Relaxed structures: In0.5Ga0.5P/In0.375Al0.375Ga0.25P on GaAs(001)

Each layer is strained to the substrate's lattice, and an alloy is one quasirandom cell.

A superlattice of the two layers (Al7Ga18In23P48), relaxed in r2SCAN:
96
Lattice="7.9917 0 0 0 7.9917 0 0 0 33.7094" pbc="T T T"
Ga 4.04 0 0.736
In 7.952 0.006 0.72
Ga 4.03 3.992 0.709
Ga 7.945 3.992 0.654
P 1.982 3.966 1.92
P 5.998 4.073 2.048
P 2.107 0.025 2.057
P 5.887 7.903 2.183
In 2.038 2.043 3.544
In 2.028 5.948 3.489
Ga 5.957 5.946 3.502
In 5.963 2.035 3.553
P 7.884 5.987 4.849
P 0.008 1.992 5.005
P 4.1 5.88 4.966
P 3.998 2.109 5.12
In 7.959 4.038 6.445
In 4.031 7.948 6.448
In 7.95 7.938 6.448
Ga 4.038 4.041 6.45
P 2.107 4.108 7.799
P 5.892 4.003 7.913
P 1.994 7.879 7.921
P 5.992 0.004 8.033
In 2.028 2.036 9.26
Ga 5.96 2.041 9.28
Ga 2.035 5.952 9.251
Ga 5.968 5.962 9.263
P 0.005 5.88 10.512
P 7.886 2.119 10.631
P 4.001 5.987 10.602
P 4.1 2.003 10.722
Ga 4.025 4.038 11.967
Ga 7.955 4.045 11.99
Ga 4.035 7.948 11.958
In 7.963 7.955 11.961
P 2.014 4.018 13.228
P 5.968 4.121 13.339
P 2.116 7.979 13.293
P 5.885 7.876 13.401
In 2.073 2.018 14.76
In 5.937 2.015 14.753
In 2.064 5.982 14.82
Ga 5.937 5.987 14.804
P 7.882 5.997 16.123
P 0.006 1.997 16.158
P 4.12 5.986 16.34
P 4.01 2.005 16.377
Ga 4.044 0.007 17.675
In 7.954 0 17.654
Al 4.037 3.991 17.662
In 7.946 3.997 17.652
P 2.102 4.019 18.975
P 2.097 7.973 19.006
P 5.904 0.096 19.143
P 5.883 3.895 19.118
In 2.044 2.016 20.496
Ga 5.94 2.011 20.545
In 2.055 5.979 20.535
In 5.946 5.978 20.543
P 7.903 2.096 21.883
P 4.078 1.998 22.02
P 0.006 5.893 21.986
P 3.998 5.995 22.126
In 7.981 0.023 23.346
Al 7.975 3.973 23.339
Al 4.006 0.02 23.354
Al 4.005 3.977 23.352
P 2.107 0.009 24.746
P 2.007 3.979 24.658
P 5.977 3.992 24.671
P 5.886 0.001 24.753
Al 2.038 2.011 26.007
Ga 5.941 2.011 26.009
Al 2.042 5.976 26.012
Ga 5.945 5.979 26.015
P 7.986 1.998 27.194
P 7.982 5.992 27.225
P 3.992 2.013 27.386
P 4.006 5.981 27.418
Ga 4.009 0.024 28.729
In 7.968 0.019 28.729
Al 4.01 3.976 28.732
In 7.966 3.976 28.733
P 2.094 0.012 30.1
P 2.103 3.983 30.083
P 5.889 0.1 30.176
P 5.877 3.892 30.163
In 2.046 2.009 31.635
Ga 5.933 2.007 31.594
In 2.056 5.983 31.59
In 5.938 5.984 31.575
P 7.869 2.078 32.961
P 7.987 5.911 33.016
P 4.112 1.991 33.111
P 4.004 6 33.169
